Li2PbPSb (P4mm)

This crystal was built from Cu2PbPAs (P4mm; itself a randomly generated crystal) by replacing Cu by Li, then replacing As by Sb.

How was it computed?
VASP relaxed the cell in PBEsol, with PBE PAW potentials (Li_sv, P, Sb, Pb_d), a 520 eV cutoff, Gaussian smearing of 0.1 eV. A copy was also relaxed with the machine-learned potential PET-MAD-S 1.6.

Computing times, on virtual CPUs of a shared server
Method | k-points | One run
PBEsol (VASP) | 9×9×5 | 53 s on 1 CPU
PET-MAD-S 1.6 | n/a | under 1 s on 1 CPU
One run is the wall time to compute the 5-atom cell from scratch, at fixed geometry with those k-points, plus any analysis of its bands, orbitals and charges, which differs between methods.

A machine-learned potential finds that this structure, once disturbed, distorts and gains at least 87 meV per atom. The density of states is a broadened average over interpolated bands, and can be 20% or more from the value at the Fermi level itself. The formation energy's elemental references include orthorhombic P.

Where are the atoms?
The crystal is tetragonal (P4mm). Its primitive cell in extended XYZ format, in Å:
5
Lattice="3.8235 0 0 0 3.8235 0 0 0 7.8086" pbc="T T T"
P 0 0 6.359
Li 1.912 0 4.707
Li 0 1.912 4.707
Sb 1.912 1.912 2.634
Pb 1.912 1.912 7.363

What is known of its stability?
At 0 K, PET-MAD-S 1.6 finds it unstable, with imaginary vibration in a supercell of 20 atoms (down to 77i cm⁻¹).

What does the calculation predict?
Method | Formation energy (eV/atom) | Volume per atom (Å³) | Bulk modulus (GPa) | Density of states at E_F (states/eV per atom)
PBEsol | −0.140 | 22.83 | n/a | 0.36
PET-MAD-S 1.6 | −0.191 | 23.44 | 37 | n/a

It has no band gap in PBEsol, and the states at the Fermi level are mainly Sb p and P p. With 12×12×7 k-points in place of 9×9×5, PBEsol gives a density of states at E_F of 0.40 states/eV per atom.